Relaxed structures from a DFT study of a neutral Sn atom on Si's site in clean Si(001)-2×1, strained by −3.0% in its plane

They can include metastable forms and reference structures, such as a clean host or a free molecule. Learned potentials proposed many of the starting structures, and made any amorphous part.

A slab (H32Si223Sn), relaxed in r2SCAN+rVV10 with the first 64 atoms held:
256
Lattice="14.9135 0 0 0 14.9135 0 0 0 32.5" pbc="T T F"
H 1.111 1.864 6
H 2.618 1.864 6
H 4.839 1.864 6
H 6.346 1.864 6
H 8.568 1.864 6
H 10.074 1.864 6
H 12.296 1.864 6
H 13.803 1.864 6
H 1.111 5.593 6
H 2.618 5.593 6
H 4.839 5.593 6
H 6.346 5.593 6
H 8.568 5.593 6
H 10.074 5.593 6
H 12.296 5.593 6
H 13.803 5.593 6
H 1.111 9.321 6
H 2.618 9.321 6
H 4.839 9.321 6
H 6.346 9.321 6
H 8.568 9.321 6
H 10.074 9.321 6
H 12.296 9.321 6
H 13.803 9.321 6
H 1.111 13.049 6
H 2.618 13.049 6
H 4.839 13.049 6
H 6.346 13.049 6
H 8.568 13.049 6
H 10.074 13.049 6
H 12.296 13.049 6
H 13.803 13.049 6
Si 0 1.864 6.993
Si 3.728 1.864 6.993
Si 7.457 1.864 6.993
Si 11.185 1.864 6.993
Si 0 5.593 6.993
Si 3.728 5.593 6.993
Si 7.457 5.593 6.993
Si 11.185 5.593 6.993
Si 0 9.321 6.993
Si 3.728 9.321 6.993
Si 7.457 9.321 6.993
Si 11.185 9.321 6.993
Si 0 13.049 6.993
Si 3.728 13.049 6.993
Si 7.457 13.049 6.993
Si 11.185 13.049 6.993
Si 0 0 8.38
Si 3.728 0 8.38
Si 7.457 0 8.38
Si 11.185 0 8.38
Si 0 3.728 8.38
Si 3.728 3.728 8.38
Si 7.457 3.728 8.38
Si 11.185 3.728 8.38
Si 0 7.457 8.38
Si 3.728 7.457 8.38
Si 7.457 7.457 8.38
Si 11.185 7.457 8.38
Si 0 11.185 8.38
Si 3.728 11.185 8.38
Si 7.457 11.185 8.38
Si 11.185 11.185 8.38
Si 5.593 -0.001 9.772
Si 9.321 -0.001 9.765
Si 1.863 3.728 9.764
Si 5.592 3.728 9.772
Si 9.321 3.728 9.765
Si 13.05 3.728 9.772
Si 1.864 7.457 9.764
Si 5.593 7.458 9.772
Si 9.321 7.458 9.765
Si 13.05 7.457 9.772
Si 1.862 11.19 9.762
Si 5.593 11.186 9.772
Si 9.32 11.186 9.765
Si 13.051 11.19 9.77
Si 1.863 14.909 9.762
Si 13.051 14.909 9.77
Si 1.857 1.858 11.143
Si 9.322 5.593 11.15
Si 1.857 9.327 11.142
Si 5.593 1.863 11.164
Si 9.321 1.863 11.151
Si 13.057 1.858 11.157
Si 1.863 5.593 11.15
Si 5.591 5.593 11.164
Si 13.051 5.593 11.164
Si 5.593 9.323 11.164
Si 9.321 9.323 11.15
Si 13.057 9.327 11.157
Si 1.865 13.049 11.154
Si 5.593 13.049 11.167
Si 9.32 13.049 11.154
Si 13.049 13.049 11.168
Si 0.008 1.862 12.549
Si 3.711 1.852 12.533
Si 7.464 1.864 12.549
Si 11.187 1.852 12.533
Si 0.009 5.592 12.55
Si 3.719 5.594 12.546
Si 7.465 5.592 12.544
Si 11.179 5.593 12.546
Si 0.009 9.322 12.549
Si 3.711 9.334 12.533
Si 7.465 9.322 12.549
Si 11.187 9.334 12.533
Si 0.008 13.049 12.551
Si 3.722 13.049 12.553
Si 7.464 13.049 12.552
Si 11.176 13.05 12.553
Si 0.01 -0.001 13.941
Si 3.71 0.001 13.942
Si 7.465 0.001 13.942
Si 11.167 0.001 13.942
Si 0.019 3.727 13.94
Si 3.703 3.712 13.915
Si 7.475 3.73 13.937
Si 11.192 3.712 13.915
Si 0.011 7.458 13.94
Si 3.694 7.475 13.916
Si 7.466 7.455 13.936
Si 11.183 7.474 13.916
Si 0.019 11.185 13.942
Si 3.72 11.185 13.942
Si 7.474 11.184 13.943
Si 11.176 11.185 13.942
Si 5.588 0.002 15.308
Si 13.045 -0.001 15.306
Si 5.575 3.705 15.271
Si 9.349 3.705 15.325
Si 13.055 3.727 15.303
Si 5.566 7.484 15.271
Si 9.337 7.481 15.325
Si 13.046 7.458 15.303
Si 5.598 11.183 15.31
Si 13.055 11.186 15.306
Si 1.859 -0.001 15.36
Si 9.313 0.002 15.361
Si 1.871 3.728 15.358
Si 1.859 7.457 15.358
Si 1.871 11.185 15.36
Si 9.325 11.183 15.361
Si 5.459 5.595 16.581
Si 5.589 1.867 16.69
Si 13.05 1.864 16.684
Si 9.454 5.593 16.657
Si 13.071 5.592 16.685
Si 5.592 9.319 16.694
Si 13.051 9.321 16.685
Si 5.594 13.05 16.69
Si 13.049 13.049 16.689
Si 1.863 1.864 16.759
Si 9.319 1.867 16.764
Si 1.85 5.592 16.763
Si 1.865 9.32 16.76
Si 9.32 9.319 16.765
Si 1.865 13.049 16.763
Si 9.32 13.049 16.761
Si 7.415 1.837 18.119
Si 3.763 1.86 18.117
Si 11.222 1.859 18.111
Si 14.876 1.866 18.113
Si 3.738 5.595 18.116
Sn 7.42 5.595 18.129
Si 11.257 5.594 18.112
Si 14.879 5.589 18.12
Si 3.764 9.32 18.118
Si 11.224 9.321 18.111
Si 14.877 9.322 18.113
Si 7.42 9.356 18.125
Si 7.421 13.048 18.119
Si 14.877 13.046 18.117
Si 3.767 13.052 18.118
Si 11.22 13.051 18.115
Si 3.809 0 19.515
Si 11.262 0 19.509
Si 14.878 0.001 19.501
Si 3.768 3.726 19.503
Si 11.216 3.724 19.496
Si 14.832 3.724 19.513
Si 3.817 7.459 19.513
Si 11.267 7.46 19.506
Si 14.882 7.458 19.503
Si 3.764 11.186 19.506
Si 7.374 11.204 19.52
Si 11.217 11.184 19.501
Si 14.832 11.182 19.511
Si 7.418 14.9 19.507
Si 7.366 3.589 19.629
Si 7.427 7.601 19.629
Si 1.884 0.002 20.786
Si 9.341 0.01 20.787
Si 1.845 3.727 20.785
Si 9.321 3.705 20.82
Si 1.891 7.46 20.786
Si 9.379 7.49 20.834
Si 1.842 11.185 20.786
Si 9.301 11.184 20.792
Si 5.621 0.001 21.013
Si 13.079 0 20.999
Si 13.011 3.722 21.001
Si 13.082 7.455 21
Si 5.555 11.186 21.015
Si 13.013 11.18 21.001
Si 5.528 3.701 21.054
Si 5.599 7.484 21.053
Si 9.315 13.056 22.146
Si 1.869 1.864 22.161
Si 9.346 1.852 22.194
Si 1.866 5.593 22.151
Si 9.318 5.594 22.157
Si 1.872 9.323 22.16
Si 9.349 9.348 22.207
Si 1.857 13.051 22.154
Si 13.044 1.859 22.433
Si 5.593 5.592 22.447
Si 13.046 5.589 22.424
Si 13.049 9.318 22.432
Si 13.04 13.047 22.421
Si 5.584 13.051 22.441
Si 5.575 1.843 22.474
Si 5.575 9.341 22.473
Si 0.091 1.983 23.713
Si 7.552 1.982 23.737
Si 0.091 5.473 23.709
Si 7.556 5.48 23.725
Si 3.628 5.704 23.724
Si 11.09 5.692 23.715
Si 0.094 9.44 23.715
Si 7.55 9.453 23.744
Si 0.08 12.931 23.709
Si 7.552 12.936 23.715
Si 3.619 13.162 23.726
Si 11.081 13.154 23.704
Si 3.618 1.725 23.754
Si 11.11 1.717 23.758
Si 3.62 9.21 23.753
Si 11.124 9.197 23.771
Si 8.459 -0.001 24.478
Si 2.724 3.72 24.475
Si 10.203 3.707 24.478
Si 0.986 7.455 24.466
Si 8.452 7.466 24.474
Si 2.704 11.188 24.484
Si 10.2 11.172 24.482
Si 0.977 14.909 24.469
Si 0.521 3.73 25.251
Si 8.001 3.734 25.263
Si 3.18 7.446 25.266
Si 10.652 7.429 25.264
Si 0.501 11.19 25.256
Si 7.995 11.204 25.272
Si 3.166 14.893 25.278
Si 10.658 14.875 25.279

A slab (H32Si223Sn), relaxed in r2SCAN+rVV10 with the first 64 atoms held:
256
Lattice="14.9135 0 0 0 14.9135 0 0 0 32.5" pbc="T T F"
H 1.111 1.864 6
H 2.618 1.864 6
H 4.839 1.864 6
H 6.346 1.864 6
H 8.568 1.864 6
H 10.074 1.864 6
H 12.296 1.864 6
H 13.803 1.864 6
H 1.111 5.593 6
H 2.618 5.593 6
H 4.839 5.593 6
H 6.346 5.593 6
H 8.568 5.593 6
H 10.074 5.593 6
H 12.296 5.593 6
H 13.803 5.593 6
H 1.111 9.321 6
H 2.618 9.321 6
H 4.839 9.321 6
H 6.346 9.321 6
H 8.568 9.321 6
H 10.074 9.321 6
H 12.296 9.321 6
H 13.803 9.321 6
H 1.111 13.049 6
H 2.618 13.049 6
H 4.839 13.049 6
H 6.346 13.049 6
H 8.568 13.049 6
H 10.074 13.049 6
H 12.296 13.049 6
H 13.803 13.049 6
Si 0 1.864 6.993
Si 3.728 1.864 6.993
Si 7.457 1.864 6.993
Si 11.185 1.864 6.993
Si 0 5.593 6.993
Si 3.728 5.593 6.993
Si 7.457 5.593 6.993
Si 11.185 5.593 6.993
Si 0 9.321 6.993
Si 3.728 9.321 6.993
Si 7.457 9.321 6.993
Si 11.185 9.321 6.993
Si 0 13.049 6.993
Si 3.728 13.049 6.993
Si 7.457 13.049 6.993
Si 11.185 13.049 6.993
Si 0 0 8.38
Si 3.728 0 8.38
Si 7.457 0 8.38
Si 11.185 0 8.38
Si 0 3.728 8.38
Si 3.728 3.728 8.38
Si 7.457 3.728 8.38
Si 11.185 3.728 8.38
Si 0 7.457 8.38
Si 3.728 7.457 8.38
Si 7.457 7.457 8.38
Si 11.185 7.457 8.38
Si 0 11.185 8.38
Si 3.728 11.185 8.38
Si 7.457 11.185 8.38
Si 11.185 11.185 8.38
Si 5.593 -0.001 9.772
Si 9.32 -0.001 9.765
Si 1.864 3.728 9.764
Si 5.593 3.728 9.772
Si 9.321 3.728 9.765
Si 13.05 3.728 9.772
Si 1.863 7.457 9.764
Si 5.592 7.458 9.772
Si 9.321 7.457 9.765
Si 13.05 7.457 9.772
Si 1.863 11.19 9.762
Si 5.593 11.186 9.772
Si 9.321 11.187 9.765
Si 13.051 11.19 9.77
Si 1.862 14.909 9.762
Si 13.051 14.909 9.77
Si 1.857 1.858 11.142
Si 1.857 9.327 11.142
Si 5.593 1.863 11.164
Si 9.321 1.862 11.15
Si 13.057 1.859 11.157
Si 1.863 5.592 11.15
Si 5.591 5.592 11.163
Si 9.322 5.593 11.15
Si 13.051 5.593 11.164
Si 5.593 9.323 11.164
Si 9.321 9.323 11.15
Si 13.057 9.327 11.157
Si 1.865 13.049 11.155
Si 5.593 13.049 11.167
Si 9.32 13.049 11.154
Si 13.049 13.049 11.168
Si 0.009 1.862 12.549
Si 3.71 1.852 12.533
Si 7.465 1.863 12.549
Si 11.187 1.852 12.533
Si 3.719 5.592 12.546
Si 7.464 5.592 12.544
Si 11.179 5.593 12.546
Si 0.009 9.322 12.549
Si 3.71 9.334 12.533
Si 7.465 9.321 12.549
Si 11.187 9.334 12.533
Si 0.008 5.592 12.55
Si 0.008 13.049 12.551
Si 3.722 13.05 12.553
Si 7.464 13.049 12.552
Si 11.176 13.05 12.553
Si 0.019 -0.001 13.942
Si 3.72 0.001 13.942
Si 7.474 0.001 13.943
Si 11.176 0.001 13.942
Si 0.011 3.727 13.94
Si 3.694 3.711 13.916
Si 7.466 3.73 13.936
Si 11.183 3.712 13.916
Si 0.019 7.458 13.94
Si 3.703 7.474 13.915
Si 7.475 7.454 13.936
Si 11.192 7.474 13.915
Si 0.01 11.185 13.941
Si 3.71 11.186 13.942
Si 7.465 11.184 13.942
Si 11.166 11.185 13.942
Si 5.598 0.002 15.31
Si 13.055 -0.001 15.306
Si 5.566 3.701 15.271
Si 9.337 3.705 15.325
Si 13.046 3.727 15.303
Si 5.575 7.48 15.271
Si 9.349 7.48 15.325
Si 13.055 7.458 15.303
Si 5.588 11.184 15.309
Si 13.045 11.186 15.306
Si 1.871 0 15.36
Si 9.325 0.002 15.361
Si 1.859 3.729 15.358
Si 1.871 7.458 15.358
Si 1.859 11.187 15.36
Si 9.313 11.183 15.361
Si 5.459 5.59 16.581
Si 5.593 1.866 16.694
Si 13.051 1.864 16.685
Si 9.453 5.592 16.657
Si 13.071 5.593 16.685
Si 5.589 9.318 16.69
Si 13.05 9.321 16.685
Si 5.593 13.049 16.69
Si 13.049 13.05 16.689
Si 1.865 1.865 16.76
Si 9.32 1.866 16.764
Si 1.85 5.594 16.763
Si 1.863 9.321 16.76
Si 9.319 9.318 16.764
Si 9.32 13.049 16.761
Si 1.865 13.05 16.762
Si 7.42 1.83 18.125
Si 3.764 1.865 18.118
Si 11.224 1.863 18.112
Si 14.877 1.864 18.114
Si 3.738 5.59 18.116
Sn 7.419 5.591 18.129
Si 11.257 5.59 18.111
Si 14.879 5.597 18.12
Si 3.763 9.325 18.117
Si 7.415 9.349 18.119
Si 11.222 9.325 18.111
Si 14.876 9.32 18.113
Si 3.766 13.047 18.118
Si 11.221 13.047 18.115
Si 7.421 13.051 18.119
Si 14.877 13.054 18.117
Si 3.764 0 19.506
Si 11.217 0 19.501
Si 14.832 0.004 19.511
Si 3.817 3.726 19.513
Si 11.267 3.724 19.506
Si 14.882 3.728 19.503
Si 3.767 7.46 19.503
Si 11.216 7.459 19.496
Si 14.832 7.462 19.513
Si 3.809 11.185 19.515
Si 7.418 11.199 19.507
Si 11.262 11.184 19.509
Si 14.878 11.185 19.501
Si 7.373 14.896 19.52
Si 7.427 3.585 19.629
Si 7.366 7.597 19.63
Si 1.842 0.002 20.787
Si 1.891 3.727 20.786
Si 9.379 3.693 20.834
Si 1.845 7.46 20.785
Si 9.321 7.476 20.821
Si 1.884 11.185 20.786
Si 9.341 11.173 20.787
Si 9.301 14.91 20.792
Si 5.555 -0.001 21.015
Si 13.013 0.004 21.001
Si 13.082 3.73 21
Si 13.01 7.462 21.001
Si 5.621 11.186 21.013
Si 13.079 11.186 20.999
Si 5.599 3.703 21.053
Si 5.528 7.485 21.055
Si 9.315 13.038 22.148
Si 9.35 1.833 22.206
Si 1.871 1.864 22.16
Si 1.866 5.594 22.151
Si 9.318 5.588 22.159
Si 1.868 9.323 22.161
Si 9.346 9.33 22.193
Si 1.857 13.05 22.153
Si 13.049 1.867 22.431
Si 5.593 5.594 22.447
Si 13.046 5.596 22.424
Si 13.044 9.326 22.433
Si 5.584 13.049 22.441
Si 13.04 13.052 22.421
Si 5.574 1.845 22.473
Si 5.574 9.343 22.474
Si 0.094 1.743 23.715
Si 7.551 1.735 23.741
Si 3.627 5.483 23.725
Si 11.09 5.494 23.716
Si 0.092 5.709 23.709
Si 7.555 5.709 23.728
Si 0.09 9.2 23.714
Si 7.553 9.207 23.735
Si 3.618 12.938 23.726
Si 11.081 12.945 23.704
Si 0.081 13.165 23.708
Si 7.551 13.166 23.718
Si 3.62 1.976 23.752
Si 11.124 1.989 23.77
Si 3.618 9.463 23.754
Si 11.11 9.469 23.757
Si 10.2 0.015 24.482
Si 0.986 3.727 24.467
Si 8.452 3.722 24.474
Si 2.725 7.466 24.475
Si 10.203 7.48 24.478
Si 0.976 11.187 24.469
Si 8.458 11.189 24.479
Si 2.704 14.912 24.484
Si 3.18 3.74 25.266
Si 10.652 3.757 25.264
Si 0.522 7.453 25.25
Si 8.001 7.456 25.263
Si 3.165 11.207 25.279
Si 10.658 11.225 25.279
Si 0.501 14.906 25.255
Si 7.995 14.9 25.272

A slab (H32Si223Sn), relaxed in r2SCAN+rVV10 with the first 64 atoms held:
256
Lattice="14.9135 0 0 0 14.9135 0 0 0 32.5" pbc="T T F"
H 1.111 1.864 6
H 2.618 1.864 6
H 4.839 1.864 6
H 6.346 1.864 6
H 8.568 1.864 6
H 10.074 1.864 6
H 12.296 1.864 6
H 13.803 1.864 6
H 1.111 5.593 6
H 2.618 5.593 6
H 4.839 5.593 6
H 6.346 5.593 6
H 8.568 5.593 6
H 10.074 5.593 6
H 12.296 5.593 6
H 13.803 5.593 6
H 1.111 9.321 6
H 2.618 9.321 6
H 4.839 9.321 6
H 6.346 9.321 6
H 8.568 9.321 6
H 10.074 9.321 6
H 12.296 9.321 6
H 13.803 9.321 6
H 1.111 13.049 6
H 2.618 13.049 6
H 4.839 13.049 6
H 6.346 13.049 6
H 8.568 13.049 6
H 10.074 13.049 6
H 12.296 13.049 6
H 13.803 13.049 6
Si 0 1.864 6.993
Si 3.728 1.864 6.993
Si 7.457 1.864 6.993
Si 11.185 1.864 6.993
Si 0 5.593 6.993
Si 3.728 5.593 6.993
Si 7.457 5.593 6.993
Si 11.185 5.593 6.993
Si 0 9.321 6.993
Si 3.728 9.321 6.993
Si 7.457 9.321 6.993
Si 11.185 9.321 6.993
Si 0 13.049 6.993
Si 3.728 13.049 6.993
Si 7.457 13.049 6.993
Si 11.185 13.049 6.993
Si 0 0 8.38
Si 3.728 0 8.38
Si 7.457 0 8.38
Si 11.185 0 8.38
Si 0 3.728 8.38
Si 3.728 3.728 8.38
Si 7.457 3.728 8.38
Si 11.185 3.728 8.38
Si 0 7.457 8.38
Si 3.728 7.457 8.38
Si 7.457 7.457 8.38
Si 11.185 7.457 8.38
Si 0 11.185 8.38
Si 3.728 11.185 8.38
Si 7.457 11.185 8.38
Si 11.185 11.185 8.38
Si 1.864 0 9.767
Si 5.592 0 9.775
Si 9.322 0 9.767
Si 13.05 0 9.774
Si 1.864 3.729 9.768
Si 5.584 3.714 9.762
Si 9.329 3.714 9.755
Si 13.049 3.73 9.776
Si 1.865 7.457 9.769
Si 5.594 7.457 9.773
Si 9.32 7.457 9.766
Si 13.049 7.457 9.776
Si 1.864 11.184 9.768
Si 5.584 11.2 9.762
Si 9.329 11.2 9.755
Si 13.049 11.184 9.776
Si 5.57 5.574 11.142
Si 9.344 5.574 11.128
Si 5.57 9.34 11.142
Si 9.344 9.34 11.128
Si 1.864 1.864 11.155
Si 5.593 1.861 11.171
Si 9.321 1.861 11.158
Si 13.05 1.864 11.168
Si 1.864 5.593 11.158
Si 13.048 5.593 11.172
Si 1.864 9.32 11.158
Si 13.048 9.32 11.172
Si 1.864 13.049 11.155
Si 13.05 13.049 11.169
Si 5.593 13.053 11.172
Si 9.321 13.053 11.158
Si 7.465 5.461 12.456
Si 7.464 9.451 12.455
Si 7.464 1.844 12.558
Si 0.008 1.864 12.554
Si 3.719 1.863 12.554
Si 11.179 1.863 12.554
Si 0.008 5.592 12.556
Si 3.72 5.592 12.559
Si 11.176 5.592 12.56
Si 0.008 9.32 12.556
Si 3.72 9.322 12.559
Si 11.177 9.322 12.56
Si 0.008 13.049 12.554
Si 3.719 13.051 12.554
Si 7.465 13.069 12.558
Si 11.178 13.051 12.554
Si 0.009 0 13.946
Si 3.71 0 13.947
Si 11.168 0 13.947
Si 0.018 3.728 13.947
Si 3.717 3.726 13.947
Si 7.475 3.696 13.946
Si 11.179 3.726 13.947
Si 0.009 7.456 13.947
Si 0.018 11.185 13.947
Si 3.716 11.188 13.947
Si 7.475 11.217 13.946
Si 11.179 11.188 13.947
Si 7.466 0 13.954
Si 3.675 7.457 13.952
Sn 7.468 7.456 13.962
Si 11.199 7.457 13.955
Si 5.585 0 15.316
Si 13.045 0 15.313
Si 5.595 3.73 15.31
Si 13.056 3.728 15.314
Si 13.063 7.457 15.317
Si 5.595 11.183 15.31
Si 13.056 11.186 15.314
Si 1.858 0 15.365
Si 9.318 0 15.367
Si 1.869 3.728 15.366
Si 9.33 3.73 15.363
Si 1.839 7.457 15.37
Si 5.446 7.457 15.427
Si 1.868 11.186 15.366
Si 9.33 11.183 15.363
Si 9.456 7.457 15.484
Si 5.591 1.866 16.695
Si 13.05 1.864 16.695
Si 5.568 5.565 16.733
Si 13.051 5.59 16.698
Si 5.568 9.348 16.733
Si 13.051 9.323 16.698
Si 5.591 13.047 16.695
Si 13.05 13.05 16.695
Si 1.864 1.864 16.768
Si 9.323 1.866 16.767
Si 1.864 5.59 16.771
Si 9.348 5.565 16.808
Si 1.864 9.324 16.771
Si 9.348 9.349 16.808
Si 9.323 13.047 16.767
Si 1.863 13.05 16.768
Si 3.763 1.863 18.125
Si 7.42 1.868 18.12
Si 11.225 1.862 18.124
Si 14.877 1.867 18.124
Si 7.422 5.592 18.128
Si 14.877 5.588 18.126
Si 7.421 9.322 18.128
Si 14.877 9.327 18.126
Si 7.42 13.046 18.12
Si 14.877 13.049 18.123
Si 3.763 13.051 18.124
Si 11.224 13.05 18.125
Si 3.747 5.575 18.152
Si 11.243 5.574 18.153
Si 3.747 9.339 18.153
Si 11.244 9.338 18.153
Si 3.809 0 19.518
Si 7.423 0 19.506
Si 11.268 -0.001 19.519
Si 14.88 0.001 19.511
Si 3.75 3.714 19.532
Si 7.376 3.727 19.519
Si 11.233 3.712 19.533
Si 14.832 3.726 19.522
Si 3.808 7.457 19.523
Si 7.424 7.457 19.514
Si 11.272 7.456 19.524
Si 14.88 7.457 19.509
Si 3.749 11.2 19.533
Si 7.376 11.187 19.519
Si 11.233 11.199 19.532
Si 14.832 11.189 19.522
Si 1.886 0.001 20.796
Si 1.831 3.722 20.81
Si 9.299 3.723 20.796
Si 1.885 7.458 20.796
Si 9.347 7.454 20.794
Si 1.831 11.196 20.811
Si 9.299 11.185 20.795
Si 9.343 14.911 20.791
Si 5.627 0.001 21.008
Si 13.085 0 21.014
Si 5.561 3.726 21.013
Si 13.026 3.72 21.028
Si 5.625 7.458 21.012
Si 13.087 7.457 21.016
Si 5.56 11.188 21.014
Si 13.026 11.194 21.028
Si 1.859 1.859 22.176
Si 9.32 1.859 22.165
Si 1.862 5.595 22.167
Si 9.323 5.589 22.163
Si 1.862 9.322 22.167
Si 9.322 9.319 22.162
Si 9.321 13.048 22.164
Si 1.858 13.059 22.177
Si 5.594 1.863 22.438
Si 5.593 5.593 22.437
Si 13.053 5.593 22.443
Si 5.593 9.322 22.437
Si 13.053 9.321 22.442
Si 5.594 13.052 22.438
Si 13.056 1.857 22.45
Si 13.056 13.057 22.451
Si 3.638 1.744 23.728
Si 11.091 1.746 23.727
Si 0.095 1.973 23.744
Si 7.549 1.983 23.729
Si 0.094 5.473 23.734
Si 7.551 5.475 23.724
Si 3.636 5.713 23.725
Si 11.093 5.714 23.727
Si 3.636 9.204 23.725
Si 11.092 9.205 23.725
Si 0.095 9.436 23.733
Si 7.55 9.441 23.725
Si 0.093 12.936 23.746
Si 7.551 12.934 23.725
Si 3.639 13.173 23.73
Si 11.091 13.173 23.728
Si 8.45 0.002 24.476
Si 2.739 3.728 24.473
Si 10.193 3.731 24.472
Si 0.996 7.454 24.479
Si 8.45 7.459 24.471
Si 2.739 11.188 24.472
Si 10.191 11.189 24.47
Si 1.003 14.911 24.494
Si 3.209 0.002 25.274
Si 10.649 0.003 25.267
Si 0.542 3.728 25.269
Si 7.992 3.731 25.262
Si 3.199 7.458 25.264
Si 10.65 7.46 25.263
Si 0.541 11.181 25.269
Si 7.992 11.187 25.261
